Relaxed crystal structures

BaNi2Ga2 (Cmcm), relaxed in r2SCAN:
{"group": "Cmcm", "cell": {"a": 6.712, "b": 5.689, "c": 11.046}, "sites": [["Ba", "4c", 0, 0.1952, 0.25], ["Ni", "8e", 0.2073, 0, 0], ["Ga", "8f", 0, 0.3037, 0.5669]]}

BaNi2As2 (I4/mmm), relaxed in r2SCAN:
{"group": "I4/mmm", "cell": {"a": 4.099, "c": 11.965}, "sites": [["Ba", "2a", 0, 0, 0], ["Ni", "4d", 0, 0.5, 0.25], ["As", "4e", 0, 0, 0.3438]]}

BaNi2As4 (I4/mmm), relaxed in r2SCAN:
{"group": "I4/mmm", "cell": {"a": 7.016, "c": 5.993}, "sites": [["Ba", "2a", 0, 0, 0], ["Ni", "4d", 0, 0.5, 0.25], ["As", "8j", 0.247, 0.5, 0]]}

BaNi2Si4 (I4/mmm), relaxed in PBE:
{"group": "I4/mmm", "cell": {"a": 6.799, "c": 5.935}, "sites": [["Ba", "2a", 0, 0, 0], ["Ni", "4d", 0, 0.5, 0.25], ["Si", "8j", 0.2479, 0.5, 0]]}

BaNi2As4 (Immm), relaxed in r2SCAN:
{"group": "Immm", "cell": {"a": 6.788, "b": 7.156, "c": 6.067}, "sites": [["Ba", "2a", 0, 0, 0], ["Ni", "4j", 0.5, 0, 0.22], ["As", "4f", 0.233, 0.5, 0], ["As", "4h", 0, 0.2439, 0.5]]}

BaCu2As4 (I4/mmm), relaxed in r2SCAN:
{"group": "I4/mmm", "cell": {"a": 7.111, "c": 6.256}, "sites": [["Ba", "2a", 0, 0, 0], ["Cu", "4d", 0, 0.5, 0.25], ["As", "8j", 0.2525, 0.5, 0]]}

BaNi3As3 (Pm-3n), relaxed in PBE:
{"group": "Pm-3n", "cell": {"a": 6.557}, "sites": [["Ba", "2a", 0, 0, 0], ["Ni", "6c", 0.25, 0, 0.5], ["As", "6d", 0.25, 0.5, 0]]}

BaNi3As3 (Pm-3n), relaxed in r2SCAN:
{"group": "Pm-3n", "cell": {"a": 6.499}, "sites": [["Ba", "2a", 0, 0, 0], ["Ni", "6c", 0.25, 0, 0.5], ["As", "6d", 0.25, 0.5, 0]]}

BaNi3As3 (Pm-3), relaxed in r2SCAN:
{"group": "Pm-3", "cell": {"a": 6.462}, "sites": [["Ba", "1a", 0, 0, 0], ["Ba", "1b", 0.5, 0.5, 0.5], ["Ni", "6f", 0.2079, 0, 0.5], ["As", "6g", 0.2835, 0.5, 0]]}

BaNi3Sb3 (Pm-3), relaxed in r2SCAN:
{"group": "Pm-3", "cell": {"a": 6.928}, "sites": [["Ba", "1a", 0, 0, 0], ["Ba", "1b", 0.5, 0.5, 0.5], ["Ni", "6f", 0.2161, 0, 0.5], ["Sb", "6g", 0.278, 0.5, 0]]}
